Relaxed structures from a DFT study of these cases:
- a Si dangling bond (backed by three Si) with N in place of the Si near the interface of HfO2 on Si(001)
- a Si dangling bond (backed by three Si) near the interface of HfO2 on Si(001)

They can include metastable forms and reference structures, such as a clean host or a free molecule. Learned potentials proposed many of the starting structures, and made any amorphous part.

A periodic cell (H3Hf39NO90Si103, charge -2), relaxed in HSE06:
236
Lattice="10.8885 0 0 0 10.8885 0 -0.3885 -0.5417 31.6355" pbc="T T T"
N 6.353 2.705 0.078
O 1.297 9.287 0.185
O 1.158 4.051 0.303
Si 7.558 8.207 0.352
Si 0.131 10.417 0.432
Si 5.281 10.592 0.447
Si 2.367 2.974 0.538
Si 5.872 4.366 0.522
Si 10.77 5.007 0.739
Si 2.336 8.134 0.699
Si 6.419 1.553 1.426
Si 9.252 9.412 1.639
Si 1.229 1.226 1.706
Si 9.177 3.716 1.831
Si 6.725 6.43 1.75
Si 3.947 4.008 1.89
Si 1.081 6.643 1.948
Si 3.912 9.349 1.902
Si 7.983 0.136 2.85
Si 10.768 2.613 3.13
Si 5.369 7.936 3.108
Si 5.254 2.61 3.205
Si 8.167 5.313 3.21
Si 2.612 5.411 3.227
Si 10.602 8.108 3.159
Si 2.577 10.816 3.168
Si 6.707 9.515 4.318
Si 9.372 1.263 4.441
Si 1.253 3.964 4.503
Si 6.663 4.015 4.502
Si 1.15 9.46 4.484
Si 3.932 1.251 4.565
Si 3.957 6.747 4.574
Si 9.381 6.733 4.595
Si 8.026 2.629 5.833
Si 8.004 8.17 5.822
Si 5.336 10.76 5.823
Si 10.692 -0.078 5.859
Si 2.592 2.647 5.903
Si 5.304 5.354 5.899
Si 10.789 5.354 5.871
Si 2.541 8.111 5.861
Si 1.184 1.292 7.212
Si 6.668 1.264 7.213
Si 9.384 4.005 7.197
Si 6.656 6.787 7.197
Si 3.933 9.456 7.204
Si 3.944 4.004 7.277
Si 1.228 6.721 7.256
Si 9.361 9.457 7.252
Si 2.569 -0.061 8.55
Si 8.032 5.405 8.53
Si 8.009 -0.071 8.622
Si 5.313 2.627 8.603
Si 10.733 2.663 8.582
Si 2.583 5.371 8.638
Si 5.273 8.095 8.582
Si 10.73 8.086 8.6
Si 6.683 4.052 9.908
Si 1.228 9.469 9.927
Si 3.903 1.28 9.951
Si 9.382 1.317 9.957
Si 1.192 4.006 9.984
Si 3.953 6.741 9.987
Si 9.368 6.717 9.962
Si 6.612 9.455 9.968
Si 5.24 -0.07 11.334
Si -0.116 -0.042 11.287
Si 2.558 2.636 11.339
Si 8.039 2.724 11.289
Si 5.323 5.36 11.324
Si 2.576 8.122 11.312
Si 7.96 8.053 11.305
Si 10.731 5.377 11.355
Si 9.361 9.464 12.54
Si 6.598 1.403 12.578
Si 1.206 1.292 12.747
Si 3.945 4 12.671
Si 1.246 6.749 12.675
Si 3.89 9.456 12.747
Si 9.374 4.032 12.753
Si 6.638 6.699 12.757
Si 7.995 0.014 13.771
Si 10.696 8.127 13.922
Si 2.647 5.386 14.037
Si -0.116 2.697 14.123
Si 5.282 2.673 14.086
Si 5.232 8.056 14.096
Si 2.549 -0.059 14.157
Si 8.005 5.35 14.167
Si 6.683 9.572 15.129
Si 9.254 1.289 15.265
Si 9.469 6.758 15.383
Si 1.115 9.401 15.406
Si 3.969 1.288 15.521
Si 1.311 4.08 15.468
Si 6.589 4.014 15.569
Si 3.923 6.691 15.578
Si 8.12 8.34 16.426
Si 1.992 7.589 16.611
Si 10.327 10.586 16.567
Si 5.552 -0.024 16.728
Si 7.688 2.281 16.725
Si 0.333 5.847 16.692
Si 2.902 2.946 16.841
Si 5.128 5.194 17.081
O 9.179 9.476 17.201
O 6.646 1.101 17.27
O 6.992 7.666 17.337
O 4.015 4.003 17.512
H 8.389 2.818 17.917
O 10.584 0.408 18.029
H 2.226 8.005 18.012
O 5.008 9.916 17.967
O 2.283 2.292 18.194
O -0.036 5.418 18.204
O 5.692 5.771 18.505
Hf 5.977 8.019 19.039
Hf 9.22 10.255 19.337
O 7.716 8.998 19.423
Hf 1.003 1.429 19.471
O 3.92 7.946 19.614
O 1.689 10.334 19.572
O 10.573 2.866 19.788
Hf 3.7 10.056 19.751
O 8.08 0.925 19.909
O 4.347 1.122 19.945
O 8.593 6.169 19.898
Hf 10.128 4.888 19.983
O 5.986 3.057 20.108
Hf 3.956 3.227 20.301
O 10.101 8.788 20.363
O 2.497 4.623 20.521
Hf 6.848 4.988 20.517
O 8.526 3.807 20.69
O 6.519 7.141 20.737
O 5.508 9.789 20.657
O 10.489 0.415 20.792
Hf 6.251 0.946 20.824
O 2.1 2.044 21.062
O 4.828 5.107 21.11
Hf 3.362 6.682 21.203
Hf 8.363 7.896 21.222
Hf 9.221 2.039 21.41
Hf 0.865 9.632 21.519
O 0.341 5.333 21.569
O 1.537 7.7 21.619
O 2.96 10.13 21.665
O 7.665 9.918 21.913
O 7.34 1.954 22.237
O 4.032 2.943 22.297
Hf 1.661 3.879 22.323
O 4.449 7.736 22.379
O 6.919 4.997 22.547
O 9.151 6.43 22.476
O -0.22 2.87 22.57
O 5.234 0.529 22.677
Hf 3.183 0.913 22.811
Hf 5.715 9.199 22.825
O 10.239 8.812 22.925
O 3.037 5.494 22.983
Hf 0.175 6.828 23.056
O 1.108 -0.142 23.265
Hf 5.024 4.596 23.297
O 7.419 8.013 23.278
O 9.238 0.823 23.476
O 2.033 2.341 23.706
Hf 8.637 9.803 23.788
Hf 0.213 1.557 24.137
O 0.863 5.105 24.108
Hf 7.865 6.057 24.091
Hf 6.811 1.536 24.175
O 5.97 3.276 24.403
O 1.655 7.786 24.389
O 6.714 10.412 24.406
O 3.306 -0.159 24.556
O 5.762 6.057 24.563
O 4.985 8.705 24.82
O 9.941 6.717 24.895
Hf 2.616 6.041 25.032
O 3.708 4.319 25.166
O 8.558 4.477 25.306
Hf 1.652 9.637 25.32
O 0.239 2.932 25.582
O 5.158 1.385 25.689
O 0.729 0.476 25.818
O 8.822 9.685 25.775
O 7.948 1.549 25.888
Hf 10.534 4.888 25.853
O 7.668 7.127 25.873
Hf 4.735 10.353 26.036
Hf 5.695 7.344 26.134
Hf 4.405 3.038 26.503
O 3.688 6.914 26.517
O 1.443 5.744 26.625
Hf 9.411 7.852 26.639
O 0.326 8.808 26.73
O 3.013 9.577 26.829
Hf 7.852 3.314 26.991
O 6 4.195 26.95
O 6.213 9.264 27.124
Hf 0.496 1.896 27.412
O 2.515 2.763 27.376
O 9.837 3.48 27.43
Hf 7.987 -0.077 27.469
O 9.918 6.083 27.575
O 9.823 0.586 27.917
O 4.511 0.344 28.081
O 6.122 6.79 28.12
O 7.146 1.755 28.233
Hf 2.477 6.788 28.234
O 8.922 8.99 28.272
O 1.44 0.297 28.574
O 3.753 5.318 28.717
Hf -0.058 9.796 28.732
O 4.736 2.961 28.757
O 7.873 4.398 28.789
Hf 5.912 4.939 28.911
Hf 3.113 10.032 28.913
O 1.592 8.542 29.03
O 0.582 3.054 29.129
Hf 10.189 4.719 29.105
O 4.197 8.306 29.107
Hf 2.554 3.666 29.208
O 1.289 5.448 29.245
Hf 6.211 8.514 29.248
O 6.875 -0.431 29.321
Hf 5.675 1.283 29.567
O 7.386 7.297 30.42
O 4.301 -0.242 30.632
O 10.243 10.274 30.556
O 2.751 2.383 30.732
O 5.418 4.683 30.794
O 9.797 5.086 30.986
H 2.617 6.957 31.163
O 5.96 8.843 31.567

A periodic cell (H3Hf39NO90Si103, charge +1, net moment 1 μB), relaxed in HSE06:
236
Lattice="10.8885 0 0 0 10.8885 0 -0.3885 -0.5417 31.6355" pbc="T T T"
O 1.406 9.44 0.137
O 6.638 9.8 0.304
Si 0.196 10.517 0.391
O 1.12 4.137 0.453
Si 7.672 8.511 0.501
Si 5.615 0.153 0.647
Si 2.377 3.094 0.628
Si 10.738 5.148 0.687
Si 2.464 8.331 0.708
Si 6.206 4.659 0.846
N 7.436 3.374 1.33
Si 1.195 1.35 1.738
Si 9.4 9.565 1.768
Si 4.085 4.092 1.92
Si 1.137 6.797 1.931
Si 6.734 6.78 1.872
Si 4.009 9.674 1.902
Si 6.769 1.811 1.979
Si 9.013 4.029 1.971
Si 8.107 0.171 3.13
Si 10.626 2.668 3.131
Si 2.55 0.076 3.22
Si 2.643 5.504 3.203
Si 5.302 8.172 3.188
Si 10.692 8.219 3.236
Si 5.221 2.755 3.44
Si 8.052 5.598 3.407
Si 1.193 4.088 4.456
Si 6.697 9.611 4.46
Si 9.411 1.369 4.644
Si 3.938 6.865 4.603
Si 1.198 9.573 4.567
Si 3.869 1.354 4.682
Si 6.644 4.168 4.673
Si 9.433 6.908 4.702
Si 5.311 -0.008 5.92
Si 2.502 2.774 5.94
Si 10.794 5.456 5.923
Si 2.548 8.21 5.939
Si 8.002 8.284 5.936
Si 10.745 0.012 5.983
Si 8.018 2.755 5.96
Si 5.261 5.517 6.003
Si 1.202 1.39 7.313
Si 6.655 1.365 7.297
Si 3.898 4.107 7.31
Si 9.411 4.108 7.278
Si 1.234 6.811 7.313
Si 6.666 6.884 7.29
Si 3.948 9.532 7.282
Si 9.372 9.559 7.341
Si 2.582 0.02 8.623
Si 5.275 2.728 8.649
Si 8.035 5.489 8.604
Si 7.999 0.023 8.695
Si 10.73 2.749 8.664
Si 2.567 5.463 8.707
Si 5.276 8.185 8.668
Si 10.725 8.165 8.665
Si 6.676 4.122 9.948
Si 3.912 1.354 10.01
Si 9.382 1.391 10.017
Si 1.201 4.075 10.045
Si 3.96 6.808 10.041
Si 9.377 6.788 10.025
Si 1.235 9.535 9.975
Si 6.624 9.529 10.034
Si -0.117 0.02 11.331
Si 8.024 2.789 11.334
Si 5.239 -0.004 11.388
Si 2.556 2.699 11.397
Si 5.323 5.42 11.372
Si 10.731 5.437 11.41
Si 7.959 8.116 11.363
Si 2.572 8.182 11.36
Si 6.598 1.457 12.614
Si 9.374 9.514 12.575
Si 3.957 4.049 12.713
Si 1.26 6.789 12.715
Si 1.206 1.341 12.785
Si 9.374 4.08 12.786
Si 6.64 6.746 12.798
Si 3.892 9.506 12.78
Si 7.996 0.062 13.796
Si 10.697 8.161 13.946
Si 5.281 2.71 14.125
Si 2.657 5.425 14.083
Si 5.222 8.095 14.126
Si 2.546 -0.018 14.184
Si -0.123 2.738 14.157
Si 8.002 5.384 14.199
Si 6.68 9.609 15.126
Si 9.245 1.332 15.288
Si 9.474 6.78 15.393
Si 1.124 9.425 15.413
Si 3.968 1.316 15.541
Si 1.315 4.103 15.494
Si 6.601 4.032 15.592
Si 3.93 6.73 15.618
Si 8.102 8.351 16.413
Si 10.321 10.6 16.538
Si 1.988 7.621 16.634
Si 5.545 -0.012 16.733
Si 0.338 5.872 16.701
Si 7.678 2.294 16.769
Si 2.909 2.966 16.874
Si 5.141 5.205 17.086
O 9.17 9.489 17.172
O 6.631 1.111 17.293
O 6.965 7.668 17.303
O 4.024 4.026 17.532
O 4.988 9.899 17.939
O 10.584 0.412 18
H 8.371 2.828 17.965
H 2.183 8.053 18.035
O -0.026 5.41 18.201
O 2.349 2.31 18.259
O 5.733 5.752 18.511
Hf 5.97 7.98 19.028
Hf 9.226 10.206 19.284
Hf 0.993 1.378 19.436
O 7.72 8.952 19.399
O 1.662 10.275 19.511
O 3.898 7.863 19.556
Hf 3.664 9.97 19.682
O 10.567 2.814 19.763
O 8.57 6.123 19.837
O 8.075 0.859 19.869
O 4.319 1.031 19.94
Hf 10.104 4.831 19.941
O 5.962 2.987 20.017
Hf 3.939 3.14 20.21
O 10.106 8.72 20.282
Hf 6.818 4.928 20.436
O 2.476 4.53 20.483
O 8.496 3.749 20.627
O 5.478 9.689 20.592
O 6.513 7.101 20.734
O 10.482 0.355 20.753
Hf 6.236 0.851 20.76
O 2.085 1.952 21.044
O 4.805 5.026 21.043
Hf 3.32 6.577 21.117
Hf 8.381 7.817 21.153
Hf 9.195 1.984 21.351
Hf 0.841 9.543 21.444
O 0.329 5.244 21.525
O 1.501 7.612 21.565
O 2.925 10.044 21.604
O 7.59 9.864 21.886
O 7.299 1.904 22.162
O 4.053 2.839 22.236
Hf 1.643 3.779 22.269
O 4.398 7.635 22.3
O 9.121 6.321 22.405
O -0.237 2.787 22.534
O 6.886 4.913 22.481
O 5.236 0.428 22.624
Hf 3.192 0.836 22.709
Hf 5.683 9.058 22.732
O 10.157 8.702 22.827
O 3.032 5.398 22.924
Hf 0.141 6.73 22.984
O 1.049 -0.305 23.248
Hf 5.012 4.488 23.219
O 7.404 7.934 23.242
O 9.209 0.728 23.379
O 2.022 2.211 23.647
Hf 8.599 9.72 23.698
O 0.853 5.01 24.042
Hf 7.814 5.981 24.004
Hf 0.193 1.44 24.056
Hf 6.751 1.458 24.065
O 1.619 7.67 24.336
O 3.292 -0.312 24.446
O 6.02 3.23 24.413
O 6.625 10.319 24.435
O 5.712 5.949 24.506
O 4.959 8.501 24.737
O 9.911 6.619 24.823
Hf 2.606 5.936 24.938
O 3.655 4.185 25.07
O 8.537 4.387 25.175
Hf 1.622 9.539 25.192
O 0.223 2.817 25.506
O 5.088 1.306 25.552
O 7.962 1.471 25.739
Hf 10.493 4.758 25.744
O 8.814 9.564 25.687
O 0.721 0.37 25.763
Hf 4.805 10.217 25.813
O 7.624 6.967 25.868
Hf 5.65 7.181 26.12
Hf 4.334 2.937 26.408
O 1.402 5.563 26.531
O 3.646 6.711 26.534
Hf 9.394 7.727 26.551
O 0.307 8.705 26.688
O 3.06 9.368 26.68
Hf 7.753 3.279 26.793
O 5.88 4.158 26.925
O 6.176 9.116 27.025
Hf 8.005 -0.134 27.269
Hf 0.454 1.79 27.321
O 2.452 2.655 27.327
O 9.743 3.329 27.312
O 9.901 5.946 27.489
O 9.813 0.435 27.844
O 4.445 0.274 27.891
O 7.109 1.713 27.999
Hf 2.275 6.527 28.124
O 6.026 6.682 28.194
O 8.881 8.843 28.205
O 1.417 0.144 28.52
Hf 3.055 9.823 28.607
O 4.644 2.903 28.706
O 7.821 4.324 28.664
Hf -0.116 9.672 28.68
Hf 5.824 4.785 28.924
O 3.651 5.259 28.888
O 1.633 8.342 28.913
Hf 10.021 4.546 28.993
O 6.945 -0.452 29.098
O 0.471 2.894 29.078
Hf 6.384 8.478 29.133
Hf 5.606 1.126 29.206
Hf 2.446 3.541 29.176
O 1.146 5.259 29.179
O 4.464 8.692 29.445
O 10.208 10.226 30.513
O 7.412 7.508 30.595
O 2.668 2.44 30.799
O 4.809 0.353 30.893
O 5.807 4.277 30.874
O 9.725 5.013 30.899
H 2.744 7.094 31.208
